Relaxed point defects in CuGa2AsSe2 (I-4m2)

Each is one defect in a periodic cell, named by the atoms that it adds and removes. Nearby atoms may have rearranged, and its site needn't be the most stable one. Unless it was free, the lattice is the bulk crystal's, which may come from another functional.

One interstitial As atom (As10Cu9Ga18Se18, charge +3), relaxed in r2SCAN+rVV10:
55
Lattice="11.8413 0 0 0 11.8413 0 5.9206 5.9206 8.4205" pbc="T T T"
Cu 3.957 3.957 0.015
Cu 7.923 3.96 0.034
As 7.944 9.904 1.144
Se 2.006 3.936 1.335
Se 5.951 3.933 1.313
Se 9.925 3.952 1.314
Se 5.838 7.847 1.325
Se 10.017 7.895 1.346
Se 5.827 11.864 1.314
Se 1.993 7.882 1.371
Se 2.007 11.829 1.362
Se 10.053 11.857 1.355
Ga 1.99 1.984 2.779
Ga 5.948 2.009 2.792
Ga 9.879 2.03 2.795
Ga 1.989 5.878 2.787
Ga 5.941 5.851 2.792
Ga 9.877 5.869 2.793
Ga 1.97 9.852 2.792
Ga 5.823 9.842 2.88
Ga 9.992 9.856 2.936
As 3.967 5.92 4.189
As 7.911 5.923 4.183
As 11.857 5.927 4.184
As 7.897 9.862 4.241
As 3.963 13.779 4.182
As 7.914 13.799 4.182
As 11.862 13.786 4.186
As 3.888 9.854 4.268
As 11.928 9.852 4.309
Ga 4.111 3.927 5.529
Ga 11.695 3.937 5.52
Ga 7.908 3.94 5.565
Ga 3.977 7.853 5.636
Ga 7.913 7.856 5.632
Ga 3.972 11.852 5.638
Ga 7.906 11.862 5.63
Ga 11.839 7.84 5.661
Ga 11.836 11.862 5.651
Se 13.832 15.838 6.874
Se 5.945 7.928 7.062
Se 9.873 7.939 7.086
Se 13.84 7.941 7.085
Se 5.938 11.834 7.064
Se 9.875 11.833 7.072
Se 13.828 11.851 7.086
Se 5.981 15.796 7.05
Se 9.838 15.791 7.058
Cu 9.782 5.931 8.333
Cu 13.817 13.829 8.34
Cu 6.018 5.931 8.351
Cu 13.847 5.984 8.373
Cu 5.953 9.861 8.413
Cu 6.001 13.802 8.363
Cu 9.785 13.79 8.367

One interstitial As atom (As10Cu9Ga18Se18, charge -1), loosely relaxed in r2SCAN+rVV10:
55
Lattice="11.8413 0 0 0 11.8413 0 5.9206 5.9206 8.4205" pbc="T T T"
Cu 11.814 0.053 0.035
Cu 3.878 3.909 0.039
Cu 7.829 4.008 0.014
Cu 11.776 3.967 0.007
Cu 3.742 7.574 0.073
As 5.802 8.387 0.644
Se 10.065 7.984 1.218
Se 5.915 12.014 1.31
Se 5.878 3.852 1.362
Se 1.93 3.957 1.365
Se 9.826 3.974 1.354
Se 1.911 7.893 1.42
Se 1.975 11.877 1.364
Se 9.855 11.912 1.364
Se 7.141 7.119 2.176
Ga 5.828 9.886 2.5
Ga 9.641 6.003 2.727
Ga 9.838 9.874 2.742
Ga 9.827 2.021 2.836
Ga 13.788 1.995 2.83
Ga 13.733 5.906 2.835
Ga 13.787 9.898 2.828
Ga 5.892 13.805 2.84
Ga 5.948 5.451 3.13
As 7.786 9.755 4.047
As 3.977 9.908 4.132
As 3.902 5.964 4.199
As 11.719 5.952 4.176
As 11.793 9.909 4.203
As 3.924 13.846 4.246
As 11.815 13.866 4.249
As 7.869 13.763 4.259
As 7.983 5.649 4.514
Ga 7.859 11.678 5.489
Ga 3.96 4.017 5.598
Ga 7.83 7.829 5.568
Ga 11.799 7.914 5.596
Ga 3.946 7.961 5.578
Ga 15.762 11.828 5.607
Ga 11.816 11.869 5.631
Ga 11.838 4.02 5.65
Ga 7.997 15.565 5.88
Se 9.821 7.936 7.04
Se 13.803 8.016 7.012
Se 9.793 11.741 6.993
Se 5.93 11.831 7.015
Se 13.886 16.001 7.004
Se 5.884 7.937 7.063
Se 13.805 11.929 7.066
Se 5.906 15.868 7.094
Se 9.979 15.742 7.251
Cu 13.99 13.991 8.249
Cu 6.045 13.815 8.261
Cu 9.828 5.976 8.397
Cu 13.801 6.07 8.413

One interstitial As atom (As10Cu9Ga18Se18, charge -3), loosely relaxed in r2SCAN+rVV10:
55
Lattice="11.8413 0 0 0 11.8413 0 5.9206 5.9206 8.4205" pbc="T T T"
Cu 3.945 0.009 0.001
Cu 7.924 11.826 0.01
Cu 7.965 3.811 0.102
Cu 11.874 11.871 0.053
Se 4.792 6.745 0.795
Se 2.099 4.063 1.303
Se 5.952 11.817 1.342
Se 5.997 3.849 1.405
Se 9.986 3.968 1.364
Se 1.845 8.051 1.399
Se 9.907 11.811 1.381
Se 2.028 11.89 1.393
Se 10.101 7.954 1.453
As 6.637 7.916 1.702
Ga 10.044 1.983 2.798
Ga 13.772 2.093 2.783
Ga 10.03 5.933 2.838
Ga 2.092 6.03 2.755
Ga 5.846 9.848 2.793
Ga 5.969 13.76 2.801
Ga 6.14 5.85 2.903
Ga 13.631 9.954 2.937
Ga 10.028 9.901 2.964
As 7.871 9.825 4.131
As 7.969 13.789 4.135
As 4.074 5.976 4.189
As 3.897 9.909 4.213
As 11.919 13.629 4.248
As 3.959 13.84 4.183
As 8.085 5.816 4.311
As 11.995 5.935 4.256
As 11.844 10.242 4.526
Ga 11.893 8.037 5.499
Ga 7.769 11.793 5.463
Ga 11.931 15.661 5.536
Ga 4.027 4.004 5.566
Ga 3.991 7.932 5.628
Ga 7.965 7.89 5.598
Ga 15.738 11.879 5.637
Ga 7.989 15.673 5.662
Se 9.732 11.657 6.65
Se 13.849 7.881 7.048
Se 5.912 11.86 6.995
Se 13.959 15.838 7.022
Se 5.983 15.872 7.035
Se 5.99 7.931 7.071
Se 9.953 7.9 7.052
Ga 11.934 13.256 7.063
Se 9.932 15.818 7.062
Se 14.047 11.762 7.265
Cu 9.097 13.718 7.797
Cu 9.942 9.917 8.327
Cu 5.962 13.835 8.264
Cu 6.002 9.906 8.409
Cu 14.137 13.863 8.411

One interstitial As atom (As10Cu9Ga18Se18, charge +2, atomic moments summing to 0.7 μB), relaxed in r2SCAN+rVV10:
55
Lattice="11.8413 0 0 0 11.8413 0 5.9206 5.9206 8.4205" pbc="T T T"
Cu 3.95 3.962 0.008
Cu 7.918 3.956 0.037
As 7.996 9.891 1.102
Se 2.002 3.942 1.337
Se 9.924 3.933 1.322
Se 5.946 3.954 1.318
Se 5.847 7.787 1.31
Se 5.81 11.968 1.304
Se 10.001 7.796 1.391
Se 1.996 7.878 1.362
Se 1.979 11.836 1.367
Se 10.017 11.91 1.387
Ga 1.977 1.986 2.787
Ga 5.924 2.041 2.796
Ga 9.873 2.037 2.823
Ga 9.899 5.821 2.823
Ga 1.997 5.886 2.793
Ga 5.95 5.852 2.8
Ga 2.004 9.85 2.79
Ga 5.918 9.867 2.751
Ga 9.985 9.83 2.89
As 3.975 5.92 4.197
As 7.918 5.902 4.203
As 11.87 5.911 4.208
As 3.975 9.855 4.192
As 7.913 9.856 4.225
As 3.95 13.804 4.2
As 7.894 13.813 4.196
As 11.854 13.799 4.207
As 11.929 9.848 4.273
Ga 4.079 3.942 5.564
Ga 11.704 3.938 5.556
Ga 3.994 7.879 5.609
Ga 7.916 7.863 5.617
Ga 3.99 11.831 5.602
Ga 7.908 11.848 5.609
Ga 11.837 11.847 5.638
Ga 7.892 15.776 5.607
Ga 11.839 7.852 5.652
Se 13.813 15.839 6.907
Se 5.949 7.922 7.058
Se 9.868 7.946 7.072
Se 13.851 7.954 7.062
Se 5.944 11.835 7.052
Se 9.872 11.837 7.057
Se 13.846 11.828 7.054
Se 5.954 15.788 7.084
Se 9.836 15.807 7.086
Cu 5.969 5.931 8.368
Cu 9.767 5.958 8.352
Cu 13.812 6.017 8.401
Cu 5.95 9.863 8.405
Cu 5.962 13.781 8.396
Cu 9.796 13.788 8.365
Cu 13.812 13.773 8.364

One interstitial As atom (As10Cu9Ga18Se18, charge -2, atomic moments summing to 0.7 μB), loosely relaxed in r2SCAN+rVV10:
55
Lattice="11.8413 0 0 0 11.8413 0 5.9206 5.9206 8.4205" pbc="T T T"
Cu 0.058 3.971 0.01
Cu 3.947 11.85 0.035
Cu 7.924 11.848 0.031
Cu 11.859 0.045 0.062
Cu 7.976 3.8 0.169
Se 4.901 6.767 0.614
Se 2.066 4.024 1.34
Se 1.92 8.031 1.327
Se 5.992 3.887 1.43
Se 9.996 3.942 1.43
Se 10.067 7.957 1.418
Se 5.957 11.822 1.364
Se 9.907 11.831 1.413
Se 2.015 11.894 1.398
As 6.649 7.917 1.679
Ga 2.105 6.036 2.721
Ga 13.808 2.052 2.831
Ga 10.007 5.959 2.832
Ga 5.84 9.834 2.791
Ga 5.974 13.777 2.802
Ga 6.172 5.889 2.93
Ga 10.009 9.885 2.949
Ga 13.646 9.917 2.893
Ga 9.995 13.796 2.882
As 7.859 9.814 4.135
As 4.074 5.985 4.172
As 12 6.054 4.205
As 3.889 9.896 4.2
As 3.982 13.837 4.208
As 7.933 13.804 4.192
As 8.099 5.824 4.35
As 11.921 13.751 4.339
As 11.856 10.239 4.461
Ga 11.942 4.017 5.49
Ga 11.901 8.094 5.543
Ga 7.707 11.782 5.463
Ga 4.018 4.01 5.567
Ga 3.993 7.933 5.627
Ga 7.965 7.897 5.629
Ga 15.76 11.862 5.62
Ga 8.005 15.689 5.716
Se 9.691 11.544 6.638
Ga 11.918 12.915 6.827
Se 5.889 11.856 7.04
Se 13.911 15.864 7.025
Se 5.98 7.933 7.081
Se 9.962 7.887 7.07
Se 13.862 7.902 7.065
Se 10.003 15.826 7.075
Se 5.966 15.881 7.061
Se 14.062 11.735 7.273
Cu 9.148 13.703 7.684
Cu 5.946 13.844 8.299
Cu 14.082 13.873 8.311
Cu 9.916 9.871 8.392

One interstitial Ga atom (As9Cu9Ga19Se18, charge +3), relaxed in r2SCAN+rVV10:
55
Lattice="11.8413 0 0 0 11.8413 0 5.9206 5.9206 8.4205" pbc="T T T"
Cu 0.03 3.919 0.014
Cu 3.923 3.928 0.036
Cu 3.95 11.846 0.029
Cu 0.034 11.853 0.024
Cu 7.876 7.882 0.094
Se 5.945 3.907 1.293
Se 9.893 3.9 1.293
Se 5.707 7.885 1.316
Se 10.092 7.885 1.34
Se 5.952 11.839 1.325
Se 9.9 11.848 1.315
Se 1.987 3.936 1.362
Se 1.98 7.905 1.398
Se 2.003 11.848 1.362
Ga 7.88 7.901 2.52
Ga 5.88 1.961 2.776
Ga 9.913 1.959 2.776
Ga 5.758 5.767 2.797
Ga 10.009 5.752 2.815
Ga 13.8 5.881 2.803
Ga 1.976 9.902 2.809
Ga 5.782 9.976 2.836
Ga 10.006 9.994 2.845
Ga 13.814 13.807 2.811
As 7.894 5.973 4.122
As 7.897 13.819 4.127
As 7.911 9.839 4.202
As 3.944 13.817 4.213
As 11.848 13.813 4.216
As 3.882 5.916 4.269
As 11.888 5.908 4.276
As 3.893 9.877 4.287
As 11.903 9.877 4.282
Ga 7.888 11.945 5.644
Ga 11.858 11.873 5.647
Ga 15.764 11.877 5.642
Ga 7.867 15.708 5.609
Ga 11.844 15.752 5.646
Ga 15.747 15.76 5.639
Ga 7.906 7.878 5.726
Ga 11.843 7.888 5.664
Ga 15.783 7.889 5.662
Se 5.929 15.861 7.032
Se 9.818 15.872 7.024
Se 5.914 7.9 7.096
Se 9.889 7.907 7.112
Se 13.818 7.885 7.097
Se 5.926 11.812 7.058
Se 9.86 11.805 7.058
Se 13.817 11.861 7.119
Se 13.803 15.772 7.123
Cu 9.609 13.833 8.201
Cu 6.093 13.832 8.258
Cu 13.821 9.847 8.392
Cu 13.827 17.75 8.413

One interstitial Ga atom (As9Cu9Ga19Se18, charge +1), relaxed in r2SCAN+rVV10:
55
Lattice="11.8413 0 0 0 11.8413 0 5.9206 5.9206 8.4205" pbc="T T T"
Cu 11.841 3.948 0.007
Cu 3.947 3.955 0.019
Cu 7.899 3.962 0.04
Ga 7.908 9.902 1.169
Se 1.989 3.94 1.345
Se 5.94 3.948 1.348
Se 9.892 3.948 1.349
Se 1.984 11.828 1.349
Se 5.856 11.919 1.33
Se 5.866 7.808 1.358
Se 9.938 7.843 1.381
Se 1.982 7.888 1.35
Se 9.955 11.887 1.366
Ga 1.972 1.965 2.785
Ga 5.927 2.005 2.804
Ga 9.861 2.005 2.81
Ga 1.97 5.904 2.789
Ga 5.926 5.865 2.822
Ga 9.864 5.874 2.822
Ga 1.976 9.854 2.784
Ga 5.911 9.851 2.847
Ga 9.906 9.847 2.898
As 3.947 5.918 4.2
As 7.898 5.917 4.233
As 11.841 5.921 4.202
As 3.938 9.856 4.212
As 11.881 9.859 4.246
As 3.948 13.799 4.197
As 7.893 13.797 4.216
As 11.841 13.794 4.197
As 7.897 9.854 4.312
Ga 4.008 3.939 5.572
Ga 11.747 3.936 5.554
Ga 3.972 7.875 5.617
Ga 11.826 7.871 5.637
Ga 3.969 11.836 5.613
Ga 11.828 11.843 5.634
Ga 7.877 15.771 5.617
Ga 7.899 7.866 5.683
Ga 7.895 11.847 5.667
Se 13.8 15.825 6.92
Se 13.829 7.979 7.044
Se 13.828 11.819 7.047
Se 5.913 7.915 7.091
Se 9.881 7.92 7.103
Se 5.91 11.851 7.081
Se 9.882 11.853 7.089
Se 5.919 15.795 7.075
Se 9.848 15.795 7.069
Cu 13.806 6.039 8.344
Cu 5.947 5.916 8.393
Cu 9.812 5.919 8.378
Cu 13.789 13.735 8.37
Cu 5.927 13.807 8.41
Cu 9.829 13.807 8.404

Se in place of one Cu atom (As9Cu8Ga18Se19, charge +1), loosely relaxed in r2SCAN+rVV10:
54
Lattice="11.8413 0 0 0 11.8413 0 5.9206 5.9206 8.4205" pbc="T T T"
Se 12.133 0.693 0.549
Se 1.951 3.908 1.304
Se 5.916 3.93 1.319
Se 9.86 3.979 1.33
Se 1.968 7.803 1.3
Se 5.937 7.858 1.301
Se 9.892 7.875 1.303
Se 6.043 11.824 1.333
Se 9.839 11.903 1.355
Se 2.37 11.678 1.69
Ga 5.945 9.81 2.747
Ga 5.896 1.971 2.782
Ga 13.761 2.001 2.832
Ga 9.826 2.074 2.845
Ga 13.78 5.849 2.764
Ga 5.897 5.901 2.767
Ga 9.842 5.928 2.798
Ga 9.907 9.784 2.781
Ga 13.834 9.606 2.888
As 3.915 5.851 4.157
As 7.862 5.902 4.193
As 11.82 5.887 4.2
As 3.999 9.819 4.199
As 11.84 9.822 4.226
As 7.915 9.879 4.161
As 3.929 13.812 4.189
As 7.852 13.833 4.213
As 11.801 13.793 4.231
Ga 15.699 7.815 5.531
Ga 11.779 7.838 5.631
Ga 7.889 7.884 5.562
Ga 3.925 11.83 5.579
Ga 7.892 11.842 5.592
Ga 11.829 11.81 5.628
Ga 3.971 15.74 5.606
Ga 11.808 15.771 5.632
Ga 7.828 15.788 5.651
Se 5.824 8.187 6.906
Se 13.784 7.931 7.035
Se 13.815 11.836 7.045
Se 5.913 11.953 7.012
Se 13.816 15.761 7.033
Se 9.81 7.868 7.084
Se 9.853 11.814 7.055
Se 9.836 15.766 7.072
Se 5.865 15.876 7.053
Cu 13.833 5.908 8.302
Cu 9.843 9.837 8.411
Cu 13.793 9.864 8.412
Cu 17.72 10.051 8.406
Cu 9.856 13.767 8.401
Cu 13.815 13.784 8.394
Cu 5.907 13.899 8.357
Cu 9.952 17.714 8.417

Se in place of one Ga atom (As9Cu9Ga17Se19, charge +1), loosely relaxed in r2SCAN+rVV10:
54
Lattice="11.8413 0 0 0 11.8413 0 5.9206 5.9206 8.4205" pbc="T T T"
Cu 3.915 3.918 0.03
Cu 7.962 7.836 0.023
Cu 0.009 7.903 0.008
Cu 7.941 3.852 0.083
Se 5.933 3.922 1.342
Se 5.944 7.869 1.312
Se 5.937 11.823 1.332
Se 9.872 11.841 1.278
Se 2.004 11.855 1.306
Se 1.972 3.963 1.366
Se 9.932 3.962 1.357
Se 1.971 7.946 1.398
Se 9.929 7.929 1.391
Ga 9.773 1.95 2.715
Ga 2.035 1.956 2.765
Ga 5.913 5.905 2.778
Ga 9.857 5.933 2.812
Ga 13.807 5.938 2.819
Ga 5.91 9.837 2.761
Ga 2.047 9.942 2.805
Ga 9.804 9.926 2.77
Ga 5.89 13.786 2.788
As 11.798 13.897 4.034
As 3.948 5.916 4.202
As 7.882 5.915 4.199
As 11.831 5.963 4.225
As 3.983 9.882 4.235
As 7.867 9.861 4.198
As 11.828 9.927 4.16
As 3.947 13.788 4.235
As 7.867 13.808 4.19
Ga 11.819 3.954 5.622
Ga 7.873 7.885 5.608
Ga 15.783 7.885 5.611
Ga 7.803 11.836 5.587
Se 11.801 11.95 5.601
Ga 7.871 15.778 5.602
Ga 15.776 15.781 5.609
Ga 11.836 7.944 5.669
Ga 4.014 11.833 5.679
Se 5.916 7.901 7.062
Se 9.848 7.901 7.068
Se 13.822 7.883 7.074
Se 5.964 11.859 7.118
Se 13.8 15.738 7.053
Se 5.912 15.793 7.057
Se 9.848 15.77 7.056
Se 9.617 11.799 7.167
Se 14.112 11.759 7.279
Cu 5.93 5.905 8.393
Cu 5.936 9.839 8.401
Cu 9.821 13.754 8.418
Cu 9.887 17.733 8.387
Cu 13.786 17.703 8.374

As in place of one Cu atom (As10Cu8Ga18Se18, charge +2), loosely relaxed in r2SCAN+rVV10:
54
Lattice="11.8413 0 0 0 11.8413 0 5.9206 5.9206 8.4205" pbc="T T T"
Cu 7.869 3.956 0
Cu 11.837 4.004 0.013
Cu 11.848 7.856 0.101
Se 1.984 3.897 1.335
Se 5.92 3.948 1.333
Se 9.868 3.962 1.319
Se 5.929 7.893 1.339
Se 9.85 7.859 1.334
Se 9.812 11.826 1.313
Se 5.978 11.856 1.332
Se 2.022 7.849 1.357
Se 2.217 11.747 1.551
Ga 5.923 1.986 2.776
Ga 9.889 2.051 2.806
Ga 5.902 5.914 2.77
Ga 9.856 5.899 2.804
Ga 13.787 5.864 2.784
Ga 9.897 9.772 2.805
Ga 5.922 9.863 2.761
Ga 13.829 9.724 2.891
Ga 13.843 13.85 2.873
As 3.929 5.916 4.184
As 7.868 5.926 4.195
As 11.826 5.908 4.207
As 11.834 9.847 4.23
As 3.974 9.896 4.206
As 7.904 9.914 4.162
As 3.99 13.824 4.246
As 7.894 13.816 4.201
As 11.844 13.792 4.218
Ga 7.923 7.927 5.538
Ga 15.645 7.911 5.525
Ga 7.968 3.965 5.6
Ga 15.692 3.975 5.605
Ga 11.781 7.867 5.633
Ga 7.908 11.848 5.629
Ga 11.831 11.822 5.639
Ga 11.817 15.78 5.61
Ga 15.781 11.844 5.651
Se 5.825 8.146 6.864
Se 9.81 7.907 7.078
Se 13.768 7.942 7.057
Se 9.866 11.846 7.077
Se 5.937 11.904 7.074
Se 13.81 11.851 7.071
Se 5.904 15.729 7.096
Se 9.877 15.792 7.09
Se 13.779 15.772 7.076
Cu 13.778 5.926 8.313
Cu 9.913 5.918 8.401
As 6.051 6.049 8.414
Cu 9.858 9.863 8.415
Cu 9.876 13.795 8.409
Cu 13.787 13.788 8.415

As in place of one Cu atom (As10Cu8Ga18Se18, charge +1, atomic moments summing to 0.6 μB), relaxed in r2SCAN+rVV10:
54
Lattice="11.8413 0 0 0 11.8413 0 5.9206 5.9206 8.4205" pbc="T T T"
Cu 3.906 3.934 0.009
Cu 11.803 4.003 0.002
Cu 3.933 7.869 0.01
Cu 7.861 7.907 0.003
Cu 11.835 7.882 0.103
Cu 7.985 11.848 0.053
Se 1.947 3.885 1.349
Se 5.896 3.945 1.342
Se 9.848 3.941 1.33
Se 10.025 11.829 1.278
Se 5.988 11.85 1.337
Se 1.998 7.859 1.388
Se 5.914 7.9 1.353
Se 9.845 7.893 1.353
Se 2.257 11.743 1.639
Ga 9.884 1.939 2.744
Ga 5.91 1.973 2.788
Ga 5.88 5.915 2.779
Ga 9.842 5.903 2.785
Ga 13.756 5.857 2.792
Ga 5.885 9.873 2.789
Ga 9.856 9.896 2.751
Ga 13.757 9.733 2.939
Ga 13.809 13.84 2.906
As 3.9 5.922 4.19
As 7.86 5.905 4.183
As 11.797 5.905 4.218
As 3.922 9.905 4.235
As 7.889 9.904 4.153
As 7.909 13.774 4.163
As 11.809 13.796 4.238
As 11.763 9.839 4.26
As 3.973 13.835 4.261
Ga 7.9 7.913 5.524
Ga 15.587 7.912 5.543
Ga 7.966 3.908 5.552
Ga 15.701 3.983 5.624
Ga 7.886 11.83 5.619
Ga 11.82 15.776 5.628
Ga 11.752 7.861 5.655
Ga 11.814 11.824 5.651
Ga 15.751 11.859 5.673
Se 5.793 8.173 6.814
Se 5.952 15.726 7.036
Se 9.784 7.902 7.091
Se 13.731 7.906 7.091
Se 9.838 11.842 7.092
Se 5.922 11.921 7.081
Se 13.782 11.867 7.099
Se 9.864 15.776 7.084
Se 13.785 15.823 7.1
As 6.716 6.096 7.954
Cu 13.77 9.868 8.419
Cu 9.905 17.739 8.409

Cu in place of one Se atom (As9Cu10Ga18Se17, charge -1), loosely relaxed in r2SCAN+rVV10:
54
Lattice="11.8413 0 0 0 11.8413 0 5.9206 5.9206 8.4205" pbc="T T T"
Cu 11.831 0.014 0.021
Cu 11.832 3.909 0.007
Cu 3.962 0.083 0.053
Cu 3.94 3.863 0.059
Cu 11.764 7.889 0.095
Cu 7.326 7.699 0.864
Se 5.959 3.762 1.319
Se 5.988 11.925 1.314
Se 1.981 3.925 1.375
Se 9.896 3.939 1.387
Se 2.038 7.932 1.441
Cu 5.017 7.871 1.418
Se 9.748 7.902 1.446
Se 9.887 11.85 1.389
Se 1.992 11.874 1.369
Ga 6.088 5.966 2.319
Ga 5.986 9.729 2.455
Ga 9.86 13.809 2.847
Ga 2.071 5.869 2.854
Ga 9.896 5.89 2.883
Ga 9.878 9.904 2.9
Ga 2.069 9.957 2.895
Ga 5.922 13.749 2.85
Ga 13.831 13.814 2.857
As 4.133 5.912 4.091
As 7.834 5.905 4.14
As 11.913 5.932 4.235
As 7.824 9.877 4.163
As 4.096 9.957 4.191
As 11.898 9.904 4.267
As 3.952 13.798 4.275
As 7.891 13.791 4.274
As 11.841 13.806 4.265
Ga 4.01 7.905 5.497
Ga 7.828 3.972 5.608
Ga 15.771 3.987 5.617
Ga 7.884 7.889 5.553
Ga 11.896 7.907 5.65
Ga 7.825 11.782 5.643
Ga 15.686 11.818 5.744
Ga 11.879 11.859 5.74
Ga 11.893 15.796 5.652
Se 5.944 7.898 7.05
Se 9.863 7.914 7.015
Se 13.918 7.929 7.017
Se 9.841 11.775 7.099
Se 5.899 11.866 7.148
Se 13.809 15.738 7.133
Se 5.903 15.802 7.115
Se 9.858 15.915 7.056
Se 13.745 12.005 7.307
Cu 9.379 13.855 7.987
Cu 13.849 5.923 8.35
Cu 13.842 9.868 8.401

Cu in place of one Se atom (As9Cu10Ga18Se17, charge -3), loosely relaxed in r2SCAN+rVV10:
54
Lattice="11.8413 0 0 0 11.8413 0 5.9206 5.9206 8.4205" pbc="T T T"
Cu 7.918 0.079 0.01
Cu 11.831 3.881 0.034
Cu 3.752 7.792 0.036
Cu 0.019 11.822 0.025
Cu 3.965 11.806 0.028
Cu 3.96 3.88 0.076
Cu 7.821 3.978 0.106
Cu 7.766 8.13 0.378
Ga 5.902 6.795 1.108
Se 5.964 11.808 1.343
Se 1.971 3.918 1.413
Se 9.885 3.944 1.412
Se 2.005 11.828 1.415
Se 9.919 11.83 1.413
Se 5.885 4.028 1.474
Se 1.852 7.879 1.487
Se 9.954 7.904 1.456
Ga 6.367 9.329 2.054
Cu 4.342 7.993 2.47
Ga 5.888 1.957 2.742
Ga 9.802 5.903 2.943
Ga 9.924 9.877 2.942
Ga 9.856 13.805 2.859
Ga 13.864 13.798 2.882
Ga 13.876 5.843 2.965
Ga 2.116 9.902 2.959
As 4.196 5.906 4.041
As 7.665 5.929 4.053
As 4.251 9.84 4.108
As 7.834 9.795 4.139
As 7.855 13.792 4.225
As 11.838 5.898 4.31
As 11.929 9.89 4.334
As 3.981 13.749 4.286
As 11.85 13.798 4.282
Ga 3.959 7.839 5.53
Ga 3.942 4.003 5.556
Ga 7.873 4.01 5.55
Ga 7.919 7.807 5.558
Ga 7.811 11.757 5.556
Ga 11.874 7.883 5.722
Ga 15.637 11.677 5.69
Ga 11.852 15.768 5.719
Ga 11.846 11.859 5.77
Se 5.948 7.873 7.065
Se 9.858 7.878 7.098
Se 13.881 7.99 7.098
Se 5.911 11.794 7.081
Se 9.787 11.79 7.084
Se 9.849 15.732 7.14
Se 5.933 15.797 7.065
Se 13.857 15.833 7.121
Se 13.75 12.03 7.309
Cu 17.686 13.781 8.341

Cu in place of one Se atom (As9Cu10Ga18Se17, charge -2, atomic moments summing to 0.6 μB), loosely relaxed in r2SCAN+rVV10:
54
Lattice="11.8413 0 0 0 11.8413 0 5.9206 5.9206 8.4205" pbc="T T T"
Cu 3.976 0.057 -0.001
Cu 0.043 3.883 0.001
Cu 3.96 3.863 0.019
Cu 11.812 7.843 0.007
Cu 6.503 7.815 0.695
Se 5.95 3.829 1.336
Se 9.916 3.959 1.346
Se 5.99 11.981 1.287
Se 2.016 3.893 1.379
Se 2.112 7.886 1.393
Se 9.902 7.937 1.408
Se 2.022 11.857 1.36
Se 9.922 11.859 1.355
Cu 4.548 7.993 2.192
Ga 6.197 9.712 2.264
Ga 5.955 6.036 2.386
Ga 9.861 1.984 2.811
Ga 9.914 5.944 2.812
Ga 2.074 5.848 2.851
Ga 2.145 9.913 2.874
Ga 9.99 9.899 2.869
Ga 2.032 13.789 2.88
Ga 5.851 13.793 2.877
As 4.259 9.828 4.028
As 7.848 5.911 4.083
As 7.907 9.887 4.1
As 4.094 5.802 4.162
As 11.904 5.947 4.213
As 7.885 13.803 4.23
As 11.842 13.824 4.242
As 11.984 9.954 4.281
As 3.932 13.658 4.354
Ga 4.046 7.865 5.452
Ga 7.911 7.895 5.49
Ga 7.857 3.969 5.584
Ga 11.895 3.977 5.634
Ga 11.93 7.932 5.622
Ga 7.822 11.792 5.603
Ga 15.718 15.706 5.672
Ga 11.863 11.909 5.78
Ga 15.511 11.553 5.873
Se 5.987 7.885 7.01
Se 9.884 7.908 6.976
Se 13.95 8.006 7.002
Se 5.947 11.813 7.108
Se 9.81 11.772 7.067
Se 5.938 15.778 7.097
Se 9.882 15.866 7.051
Se 13.748 15.76 7.181
Se 13.515 12.212 7.522
Cu 9.853 13.817 8.201
Cu 13.867 5.993 8.323
Cu 5.951 5.92 8.408
Cu 13.827 9.975 8.373

Cu in place of one As atom (As8Cu10Ga18Se18, charge +2), loosely relaxed in r2SCAN+rVV10:
54
Lattice="11.8413 0 0 0 11.8413 0 5.9206 5.9206 8.4205" pbc="T T T"
Cu 7.961 3.971 0.008
Cu 7.916 7.897 0.003
Cu 11.836 7.886 0.038
Cu 3.97 0.089 0.086
Cu 3.932 3.781 0.128
Se 5.984 3.937 1.34
Se 1.903 3.964 1.315
Se 2.027 7.876 1.285
Se 5.907 7.888 1.273
Se 1.912 11.786 1.273
Se 5.986 11.842 1.347
Se 9.904 3.911 1.441
Se 9.879 7.911 1.367
Se 9.898 11.916 1.462
Ga 2.41 1.943 2.452
Ga 5.976 1.964 2.777
Ga 1.999 5.948 2.789
Ga 5.924 5.941 2.753
Ga 9.868 5.94 2.811
Ga 1.985 9.813 2.768
Ga 5.927 9.824 2.757
Ga 9.875 9.873 2.821
Ga 9.967 13.832 2.997
As 3.965 5.927 4.176
As 7.877 5.938 4.186
As 11.864 5.913 4.189
As 3.956 9.864 4.163
As 7.878 9.858 4.19
As 11.87 9.873 4.197
As 3.99 13.816 4.238
As 7.891 13.82 4.326
Cu 10.4 13.806 5.48
Ga 7.771 4.016 5.643
Ga 15.751 3.99 5.613
Ga 3.956 7.899 5.581
Ga 7.864 7.895 5.598
Ga 15.757 11.794 5.61
Ga 11.853 11.881 5.572
Ga 11.845 15.749 5.571
Ga 11.889 7.889 5.652
Ga 7.774 11.776 5.656
Se 5.907 7.908 7.048
Se 9.874 7.891 7.027
Se 9.815 15.873 7.04
Se 13.869 7.926 7.076
Se 9.831 11.733 7.053
Se 5.838 11.861 7.111
Se 13.803 11.875 7.07
Se 5.84 15.795 7.107
Se 13.795 15.8 7.062
Cu 9.874 13.788 8.209
Cu 13.86 5.932 8.412
Cu 17.635 5.934 8.381
Cu 17.658 9.848 8.379
